Relaxed crystal structures

Tl2MgSnS4 (I-42m), relaxed in r2SCAN+rVV10:
{"group": "I-42m", "cell": {"a": 7.811, "c": 6.533}, "sites": [["Tl", "4c", 0, 0.5, 0], ["Mg", "2a", 0, 0, 0], ["Sn", "2b", 0, 0, 0.5], ["S", "8i", 0.1655, 0.1655, 0.2586]]}

Tl2PdSnS4 (I4/mcm), relaxed in r2SCAN+rVV10:
{"group": "I4/mcm", "cell": {"a": 7.644, "c": 13.392}, "sites": [["Tl", "4a", 0, 0, 0.25], ["Tl", "4c", 0, 0, 0], ["Sn", "4b", 0, 0.5, 0.25], ["Pd", "4d", 0, 0.5, 0], ["S", "16l", 0.1583, 0.6583, 0.1234]]}

Tl2PtSnS4 (I4/mcm), relaxed in r2SCAN+rVV10:
{"group": "I4/mcm", "cell": {"a": 7.628, "c": 13.501}, "sites": [["Tl", "4a", 0, 0, 0.25], ["Tl", "4c", 0, 0, 0], ["Sn", "4b", 0, 0.5, 0.25], ["Pt", "4d", 0, 0.5, 0], ["S", "16l", 0.1566, 0.6566, 0.1222]]}

Tl2Ag2SnS4 (Ibam), relaxed in r2SCAN+rVV10:
{"group": "Ibam", "cell": {"a": 5.706, "b": 11.548, "c": 13.435}, "sites": [["Tl", "8j", 0.2349, 0.1191, 0], ["Ag", "8g", 0, 0.2054, 0.25], ["Sn", "4b", 0.5, 0, 0.25], ["S", "16k", 0.2133, 0.382, 0.1334]]}

Tl2Au2SnS4 (Ibam), relaxed in r2SCAN+rVV10:
{"group": "Ibam", "cell": {"a": 6.108, "b": 11.465, "c": 12.93}, "sites": [["Tl", "8j", 0.2123, 0.1203, 0], ["Au", "8g", 0, 0.1371, 0.25], ["Sn", "4b", 0.5, 0, 0.25], ["S", "16k", 0.2124, 0.3792, 0.1335]]}

Tl2Au2SnS4 (P2/c), relaxed in r2SCAN+rVV10:
{"group": "P2/c", "cell": {"a": 6.97, "b": 6.175, "c": 11.543, "beta": 113.89}, "sites": [["Tl", "2f", 0.5, 0.0562, 0.25], ["Tl", "2b", 0.5, 0.5, 0], ["Sn", "2e", 0, 0.7449, 0.25], ["Au", "4g", 0.0119, 0.7544, 0.8883], ["S", "4g", 0.7606, 0.9542, 0.0732], ["S", "4g", 0.7737, 0.5303, 0.3183]]}
